Relaxed structures from a DFT study of the Σ17 (410)[001] symmetric tilt grain boundary in bcc Nb

They can include metastable forms and reference structures, such as a clean host or a free molecule. Learned potentials proposed many of the starting structures, and made any amorphous part.

One form of the boundary (Nb64), relaxed in r2SCAN:
64
Lattice="3.3034 0 0 0 13.6204 0 0 0 25.8937" pbc="T T T"
Nb 0 7.407 0.189
Nb 0 4.092 0.753
Nb 1.652 12.544 0.76
Nb 0 0.953 1.74
Nb 1.652 9.462 1.65
Nb 1.652 6.184 1.943
Nb 1.652 2.862 2.858
Nb 0 11.337 2.981
Nb 0 8.148 3.427
Nb 0 4.839 3.736
Nb 1.652 13.4 3.726
Nb 0 1.622 5.095
Nb 1.652 6.644 5.104
Nb 1.652 9.91 5.097
Nb 1.652 13.001 6.221
Nb 0 4.512 6.312
Nb 0 7.949 6.764
Nb 1.652 2.549 7.294
Nb 0 11.067 7.263
Nb 1.652 5.855 8.175
Nb 0 0.622 8.303
Nb 1.652 9.153 8.557
Nb 0 3.784 9.344
Nb 1.652 12.291 9.328
Nb 0 7.07 9.96
Nb 1.652 1.793 10.494
Nb 0 10.351 10.52
Nb 1.652 4.972 11.32
Nb 0 13.485 11.506
Nb 1.652 8.324 11.77
Nb 0 2.995 12.592
Nb 1.652 11.543 12.572
Nb 0 6.214 13.136
Nb 1.652 1.076 13.707
Nb 0 9.529 13.7
Nb 1.652 4.158 14.597
Nb 0 12.667 14.687
Nb 1.652 7.437 14.889
Nb 1.652 10.759 15.804
Nb 0 2.284 15.928
Nb 0 5.472 16.374
Nb 1.652 0.22 16.673
Nb 0 8.782 16.682
Nb 1.652 3.71 18.044
Nb 0 11.999 18.042
Nb 1.652 6.976 18.05
Nb 1.652 0.619 19.168
Nb 0 9.108 19.259
Nb 0 5.671 19.711
Nb 0 2.553 20.21
Nb 1.652 11.072 20.241
Nb 1.652 7.765 21.122
Nb 0 12.998 21.25
Nb 1.652 4.468 21.504
Nb 1.652 1.329 22.275
Nb 0 9.836 22.291
Nb 0 6.55 22.907
Nb 1.652 11.827 23.441
Nb 0 3.269 23.467
Nb 1.652 8.648 24.267
Nb 0 0.136 24.453
Nb 1.652 5.296 24.717
Nb 1.652 2.077 25.519
Nb 0 10.626 25.539

One form of the boundary (Nb62), relaxed in r2SCAN:
62
Lattice="3.3034 0 0 0 13.6204 0 0 0 25.2155" pbc="T T T"
Nb 2.177 0.476 0.226
Nb 0.542 5.598 0.43
Nb 2.114 10.879 1.117
Nb 0.56 2.412 1.334
Nb 2.177 7.647 1.724
Nb 0.494 12.834 2.265
Nb 2.272 4.416 2.468
Nb 0.441 9.652 3.05
Nb 2.205 1.185 3.382
Nb 0.671 6.455 3.675
Nb 2.102 11.559 4.323
Nb 0.661 3.296 4.426
Nb 2.156 8.371 5.005
Nb 0.568 13.559 5.389
Nb 2.503 5.453 5.726
Nb 2.287 1.97 6.322
Nb 0.175 10.154 6.393
Nb 0.944 4.134 7.444
Nb 1.054 7.429 7.493
Nb 2.467 12.611 7.496
Nb 1.171 10.675 8.743
Nb 2.775 2.249 8.79
Nb 2.727 5.587 9.143
Nb 1.076 0.225 9.651
Nb 2.834 8.707 9.703
Nb 1.127 3.597 10.595
Nb 2.744 11.93 10.756
Nb 1.138 6.837 11.006
Nb 2.797 1.486 11.728
Nb 1.125 9.959 11.847
Nb 2.814 4.803 12.409
Nb 1.127 13.145 12.834
Nb 2.761 8.022 13.038
Nb 1.189 2.742 13.725
Nb 2.743 11.209 13.942
Nb 1.126 5.974 14.331
Nb 2.81 0.787 14.873
Nb 1.031 9.204 15.076
Nb 2.862 3.969 15.658
Nb 1.098 12.436 15.989
Nb 2.632 7.165 16.283
Nb 1.202 2.061 16.931
Nb 2.643 10.324 17.034
Nb 1.148 5.249 17.613
Nb 2.736 0.062 17.997
Nb 0.8 8.167 18.334
Nb 1.017 11.65 18.93
Nb 3.128 3.466 19.001
Nb 0.836 1.009 20.104
Nb 2.25 6.191 20.101
Nb 2.36 9.487 20.051
Nb 2.133 2.946 21.351
Nb 0.528 11.372 21.398
Nb 0.576 8.033 21.75
Nb 0.47 4.914 22.311
Nb 2.227 13.395 22.259
Nb 2.177 10.024 23.203
Nb 0.559 1.691 23.364
Nb 2.165 6.784 23.614
Nb 0.507 12.134 24.335
Nb 2.179 3.661 24.454
Nb 0.489 8.817 25.016

One form of the boundary (Nb64), relaxed in r2SCAN:
64
Lattice="3.3034 0 0 0 13.6204 0 0 0 25.973" pbc="T T T"
Nb 2.478 12.829 0.213
Nb 0.826 4.407 0.606
Nb 2.478 9.602 0.999
Nb 0.826 1.195 1.436
Nb 2.478 6.396 1.826
Nb 0.826 11.608 2.231
Nb 2.478 3.171 2.585
Nb 0.826 8.367 2.971
Nb 2.478 13.541 3.427
Nb 0.826 5.213 3.806
Nb 2.478 10.452 4.147
Nb 0.826 1.789 4.547
Nb 2.478 7.088 5.11
Nb 2.478 4.012 5.674
Nb 0.826 12.458 5.67
Nb 0.826 9.112 5.922
Nb 0.826 2.302 7.079
Nb 0.826 5.648 7.331
Nb 2.478 10.822 7.327
Nb 2.478 0.278 7.891
Nb 0.826 8.599 8.454
Nb 2.478 3.642 8.854
Nb 0.826 12.023 9.195
Nb 2.478 6.731 9.574
Nb 0.826 1.557 10.03
Nb 2.478 9.981 10.416
Nb 0.826 4.797 10.771
Nb 2.478 13.206 11.175
Nb 0.826 8.006 11.566
Nb 2.478 2.791 12.003
Nb 0.826 11.217 12.395
Nb 2.478 6.019 12.789
Nb 0.826 0.791 13.199
Nb 2.478 9.213 13.592
Nb 0.826 4.019 13.985
Nb 2.478 12.425 14.422
Nb 0.826 7.225 14.812
Nb 2.478 2.013 15.217
Nb 0.826 10.449 15.571
Nb 2.478 5.253 15.958
Nb 0.826 0.079 16.413
Nb 2.478 8.408 16.793
Nb 0.826 3.168 17.134
Nb 2.478 11.832 17.534
Nb 0.826 6.533 18.097
Nb 2.478 1.163 18.656
Nb 0.826 9.608 18.66
Nb 2.478 4.508 18.909
Nb 2.478 11.319 20.066
Nb 0.826 2.798 20.314
Nb 2.478 7.973 20.318
Nb 0.826 13.343 20.878
Nb 2.478 5.022 21.44
Nb 0.826 9.978 21.84
Nb 2.478 1.597 22.181
Nb 0.826 6.89 22.561
Nb 2.478 12.063 23.016
Nb 0.826 3.639 23.403
Nb 2.478 8.823 23.757
Nb 0.826 0.415 24.162
Nb 2.478 5.615 24.552
Nb 0.826 10.829 24.989
Nb 2.478 2.403 25.382
Nb 0.826 7.602 25.775

One form of the boundary (Nb64), relaxed in r2SCAN:
64
Lattice="3.3034 0 0 0 13.6204 0 0 0 25.9663" pbc="T T T"
Nb 2.48 11.617 0.201
Nb 0.83 3.181 0.555
Nb 2.48 8.379 0.944
Nb 0.829 13.554 1.396
Nb 2.48 5.227 1.777
Nb 0.827 10.467 2.117
Nb 2.481 1.803 2.516
Nb 0.828 7.105 3.082
Nb 0.827 4.029 3.643
Nb 2.478 12.474 3.638
Nb 2.479 9.131 3.894
Nb 2.477 2.321 5.048
Nb 2.478 5.664 5.303
Nb 0.824 10.84 5.298
Nb 0.824 0.295 5.859
Nb 2.474 8.613 6.425
Nb 0.824 3.657 6.824
Nb 2.475 12.037 7.164
Nb 0.823 6.744 7.545
Nb 2.475 1.569 7.997
Nb 0.822 9.991 8.386
Nb 2.475 4.807 8.741
Nb 0.823 13.214 9.143
Nb 2.473 8.011 9.536
Nb 0.823 2.796 9.971
Nb 2.473 11.22 10.363
Nb 0.822 6.02 10.758
Nb 2.474 0.791 11.166
Nb 0.821 9.21 11.562
Nb 2.475 4.014 11.954
Nb 0.822 12.419 12.388
Nb 2.474 7.217 12.781
Nb 0.823 2.003 13.184
Nb 2.474 10.439 13.538
Nb 0.823 5.241 13.927
Nb 2.475 0.066 14.379
Nb 0.823 8.393 14.76
Nb 2.476 3.153 15.1
Nb 0.822 11.817 15.5
Nb 2.476 6.515 16.066
Nb 0.826 1.146 16.622
Nb 2.476 9.591 16.626
Nb 0.825 4.489 16.877
Nb 0.827 11.299 18.031
Nb 2.479 2.781 18.282
Nb 0.826 7.957 18.286
Nb 2.479 13.325 18.842
Nb 0.83 5.007 19.408
Nb 2.479 9.964 19.807
Nb 0.828 1.583 20.147
Nb 2.48 6.876 20.528
Nb 0.828 12.051 20.981
Nb 2.481 3.629 21.369
Nb 0.828 8.813 21.724
Nb 2.481 0.406 22.126
Nb 0.83 5.609 22.52
Nb 2.48 10.825 22.954
Nb 0.83 2.4 23.346
Nb 2.481 7.601 23.742
Nb 0.829 12.83 24.149
Nb 2.482 4.41 24.545
Nb 0.829 9.606 24.937
Nb 2.482 1.201 25.371
Nb 0.829 6.404 25.764

One form of the boundary (Nb64), relaxed in r2SCAN:
64
Lattice="3.3034 0 0 0 13.6204 0 0 0 26.1144" pbc="T T T"
Nb 0.957 1.936 0.413
Nb 2.737 10.489 0.398
Nb 2.87 7.24 0.982
Nb 2.682 3.982 1.518
Nb 0.959 12.43 1.554
Nb 1.258 9.31 2.358
Nb 2.507 0.745 2.566
Nb 1.176 6.035 2.797
Nb 0.821 2.733 3.485
Nb 2.801 11.264 3.688
Nb 3.072 8.137 4.208
Nb 2.757 4.681 4.635
Nb 0.801 13.292 4.737
Nb 1.652 2.001 5.892
Nb 1.652 6.707 5.892
Nb 1.652 10.019 5.892
Nb 2.502 13.292 7.047
Nb 0.546 4.681 7.149
Nb 0.231 8.137 7.575
Nb 0.502 11.264 8.096
Nb 2.483 2.733 8.299
Nb 2.128 6.035 8.987
Nb 0.797 0.745 9.218
Nb 2.046 9.31 9.425
Nb 2.344 12.43 10.23
Nb 0.621 3.982 10.266
Nb 0.433 7.24 10.802
Nb 2.346 1.936 11.371
Nb 0.566 10.489 11.386
Nb 2.134 5.16 12.179
Nb 0.731 0 12.421
Nb 2.134 8.46 12.662
Nb 0.566 3.131 13.455
Nb 2.346 11.684 13.47
Nb 0.433 6.381 14.039
Nb 2.344 1.19 14.611
Nb 0.621 9.638 14.575
Nb 2.046 4.31 15.416
Nb 0.797 12.876 15.623
Nb 2.128 7.585 15.855
Nb 2.483 10.887 16.542
Nb 0.502 2.356 16.745
Nb 0.231 5.484 17.266
Nb 0.546 8.939 17.692
Nb 2.502 0.328 17.794
Nb 1.652 3.601 18.949
Nb 1.652 6.913 18.949
Nb 1.652 11.62 18.949
Nb 0.801 0.328 20.105
Nb 2.757 8.939 20.206
Nb 3.072 5.484 20.633
Nb 2.801 2.356 21.153
Nb 0.821 10.887 21.356
Nb 1.176 7.585 22.044
Nb 2.507 12.876 22.275
Nb 1.258 4.31 22.483
Nb 0.959 1.19 23.287
Nb 2.682 9.638 23.323
Nb 2.87 6.381 23.859
Nb 2.737 3.131 24.443
Nb 0.957 11.684 24.428
Nb 1.169 8.46 25.236
Nb 2.572 0 25.478
Nb 1.169 5.16 25.72

The cleaved cell (Nb64), relaxed in r2SCAN:
64
Lattice="3.3034 0 0 0 13.6204 0 0 0 38.8937" pbc="T T F"
Nb 1.83 6.789 7.04
Nb 0.215 1.715 7.456
Nb 1.817 10.025 7.719
Nb 0.199 4.853 8.017
Nb 1.851 13.316 8.311
Nb 0.176 7.967 8.797
Nb 1.865 2.786 9.249
Nb 0.189 11.239 9.436
Nb 1.839 5.992 10.037
Nb 0.216 0.775 10.383
Nb 1.836 9.209 10.69
Nb 0.211 3.938 11.31
Nb 1.867 12.365 11.491
Nb 0.194 7.138 12.016
Nb 1.892 1.898 12.486
Nb 0.22 10.381 12.668
Nb 1.867 5.068 13.276
Nb 0.253 13.54 13.569
Nb 1.875 8.349 13.861
Nb 0.248 3.04 14.529
Nb 1.899 11.56 14.671
Nb 0.212 6.245 15.171
Nb 1.931 1.082 15.714
Nb 0.242 9.541 15.827
Nb 1.862 4.19 16.563
Nb 0.248 12.717 16.77
Nb 1.858 7.451 16.981
Nb 0.267 2.312 17.849
Nb 1.863 10.818 17.88
Nb 0.132 5.444 18.406
Nb 1.97 0.345 18.79
Nb 0.226 8.838 18.793
Nb 1.692 3.63 20.06
Nb 1.654 6.882 20.084
Nb 3.281 11.975 20.08
Nb 1.253 0.547 21.259
Nb 3.043 8.955 21.295
Nb 3.198 5.505 21.747
Nb 1.394 10.944 22.257
Nb 3.034 2.435 22.35
Nb 1.437 7.58 23.135
Nb 3.007 12.872 23.329
Nb 1.461 4.333 23.635
Nb 3.041 9.691 24.293
Nb 1.346 1.208 24.439
Nb 3.102 6.403 24.979
Nb 1.379 11.686 25.44
Nb 3.06 3.169 25.621
Nb 1.428 8.496 26.239
Nb 3.029 0.037 26.542
Nb 1.446 5.217 26.847
Nb 3.069 10.498 27.465
Nb 1.399 2.049 27.667
Nb 3.109 7.303 28.18
Nb 1.408 12.511 28.63
Nb 3.091 4.091 28.864
Nb 1.446 9.342 29.474
Nb 3.058 0.901 29.755
Nb 1.462 6.071 30.072
Nb 3.085 11.416 30.676
Nb 1.426 2.967 30.93
Nb 3.127 8.121 31.176
Nb 1.422 13.43 31.552
Nb 3.109 4.916 31.854

The cleaved cell (Nb64), relaxed in r2SCAN:
64
Lattice="3.3034 0 0 0 13.6204 0 0 0 38.8937" pbc="T T F"
Nb 1.88 3.43 6.855
Nb 1.883 6.533 7.547
Nb 0.232 1.506 7.728
Nb 1.88 9.882 8.181
Nb 0.236 4.621 8.666
Nb 1.885 13.205 8.787
Nb 0.235 7.89 9.243
Nb 1.892 2.665 9.836
Nb 0.235 11.16 9.881
Nb 1.892 5.913 10.583
Nb 0.246 0.694 10.901
Nb 1.889 9.133 11.137
Nb 0.255 3.833 11.91
Nb 1.895 12.309 11.92
Nb 0.251 7.07 12.509
Nb 1.922 1.798 13.018
Nb 0.254 10.317 13.122
Nb 1.919 4.986 13.821
Nb 0.268 13.461 14.076
Nb 1.918 8.285 14.334
Nb 0.292 2.961 15.095
Nb 1.917 11.496 15.141
Nb 0.265 6.179 15.683
Nb 1.957 1.02 16.24
Nb 0.265 9.496 16.285
Nb 1.933 4.139 17.117
Nb 0.265 12.652 17.266
Nb 1.902 7.391 17.474
Nb 0.347 2.255 18.399
Nb 1.89 10.74 18.361
Nb 0.226 5.414 18.935
Nb 2.009 0.249 19.31
Nb 0.264 8.747 19.26
Nb 1.876 3.572 20.557
Nb 1.758 6.887 20.624
Nb 0.012 11.95 20.58
Nb 1.04 0.8 21.643
Nb 3.128 9.058 21.775
Nb 0.031 5.546 22.302
Nb 1.41 11.074 22.735
Nb 3.038 2.602 22.994
Nb 1.507 7.724 23.64
Nb 2.957 13.066 23.777
Nb 1.539 4.53 24.302
Nb 3.063 9.851 24.761
Nb 1.31 1.361 24.993
Nb 3.155 6.585 25.534
Nb 1.356 11.833 25.883
Nb 3.061 3.346 26.228
Nb 1.45 8.652 26.75
Nb 2.97 0.167 26.987
Nb 1.452 5.412 27.493
Nb 3.057 10.651 27.934
Nb 1.341 2.212 28.255
Nb 3.104 7.465 28.753
Nb 1.353 12.656 29.085
Nb 3.039 4.274 29.494
Nb 1.438 9.467 29.964
Nb 2.98 1.032 30.215
Nb 1.425 6.347 30.74
Nb 1.324 3.113 31.236
Nb 3.043 11.565 31.16
Nb 3.102 8.334 31.705
Nb 1.338 13.547 32.039

The cleaved cell (Nb64), relaxed in r2SCAN under constraints:
64
Lattice="3.3034 0 0 0 13.6204 0 0 0 38.8937" pbc="T T F"
Nb 1.652 6.646 7.087
Nb 0 1.617 7.493
Nb 1.652 9.888 7.704
Nb 0 4.728 8.089
Nb 1.652 13.22 8.303
Nb 0 7.852 8.823
Nb 1.652 2.682 9.31
Nb 0 11.142 9.393
Nb 1.652 5.891 10.104
Nb 0 0.682 10.408
Nb 1.652 9.124 10.677
Nb 0 3.836 11.39
Nb 1.652 12.285 11.446
Nb 0 7.054 12.054
Nb 1.652 1.816 12.555
Nb 0 10.339 12.621
Nb 1.652 4.972 13.382
Nb 0 13.485 13.569
Nb 1.652 8.324 13.832
Nb 1.652 11.543 14.634
Nb 0 2.995 14.654
Nb 0 6.214 15.199
Nb 1.652 1.076 15.77
Nb 0 9.529 15.763
Nb 1.652 4.158 16.66
Nb 0 12.667 16.75
Nb 1.652 7.437 16.952
Nb 1.652 10.759 17.867
Nb 0 2.284 17.99
Nb 0 5.472 18.437
Nb 1.652 0.22 18.736
Nb 0 8.782 18.745
Nb 1.652 3.71 20.107
Nb 1.652 6.976 20.113
Nb 0 11.999 20.105
Nb 1.652 0.619 21.231
Nb 0 9.108 21.321
Nb 0 5.671 21.774
Nb 0 2.553 22.272
Nb 1.652 11.072 22.303
Nb 1.652 7.765 23.184
Nb 0 12.998 23.313
Nb 1.652 4.468 23.567
Nb 1.652 1.329 24.338
Nb 0 9.836 24.354
Nb 0 6.55 24.97
Nb 0 3.269 25.53
Nb 1.652 11.827 25.504
Nb 1.652 8.63 26.286
Nb 0 0.165 26.525
Nb 1.652 5.318 26.791
Nb 0 10.625 27.533
Nb 1.652 2.152 27.617
Nb 0 7.412 28.176
Nb 1.652 12.628 28.653
Nb 0 4.19 28.801
Nb 1.652 9.45 29.517
Nb 0 1.01 29.742
Nb 1.652 6.161 30.029
Nb 0 11.525 30.713
Nb 1.652 3.055 30.884
Nb 0 8.184 31.184
Nb 1.652 13.539 31.56
Nb 0 4.999 31.807

The cleaved cell (Nb64), relaxed in r2SCAN under constraints:
64
Lattice="3.3034 0 0 0 13.6204 0 0 0 38.8937" pbc="T T F"
Nb 1.652 3.426 6.865
Nb 1.652 6.512 7.565
Nb 0 1.505 7.733
Nb 1.652 9.857 8.176
Nb 0 4.609 8.692
Nb 1.652 13.195 8.773
Nb 0 7.874 9.254
Nb 1.652 2.655 9.849
Nb 0 11.149 9.862
Nb 1.652 5.901 10.612
Nb 0 0.686 10.896
Nb 1.652 9.13 11.133
Nb 0 3.823 11.936
Nb 1.652 12.309 11.895
Nb 0 7.068 12.53
Nb 1.652 1.804 13.038
Nb 0 10.343 13.105
Nb 1.652 4.972 13.87
Nb 0 13.485 14.056
Nb 1.652 8.324 14.32
Nb 0 2.995 15.142
Nb 1.652 11.543 15.122
Nb 0 6.214 15.686
Nb 1.652 1.076 16.257
Nb 0 9.529 16.25
Nb 1.652 4.158 17.147
Nb 0 12.667 17.237
Nb 1.652 7.437 17.439
Nb 1.652 10.759 18.354
Nb 0 2.284 18.478
Nb 0 5.472 18.924
Nb 1.652 0.22 19.223
Nb 0 8.782 19.233
Nb 1.652 3.71 20.594
Nb 1.652 6.976 20.6
Nb 0 11.999 20.592
Nb 1.652 0.619 21.718
Nb 0 9.108 21.809
Nb 0 5.671 22.261
Nb 0 2.553 22.76
Nb 1.652 11.072 22.791
Nb 1.652 7.765 23.672
Nb 0 12.998 23.8
Nb 1.652 4.468 24.054
Nb 1.652 1.329 24.825
Nb 0 9.836 24.841
Nb 0 6.55 25.457
Nb 0 3.269 26.017
Nb 1.652 11.827 25.991
Nb 1.652 8.623 26.781
Nb 0 0.149 26.982
Nb 1.652 5.335 27.322
Nb 0 10.637 28.004
Nb 1.652 2.142 28.129
Nb 0 7.417 28.702
Nb 1.652 12.632 29.126
Nb 0 4.221 29.31
Nb 1.652 9.44 29.983
Nb 0 1.027 30.172
Nb 1.652 6.296 30.632
Nb 1.652 3.144 31.105
Nb 0 11.569 31.205
Nb 0 8.269 31.667
Nb 1.652 13.581 32.028
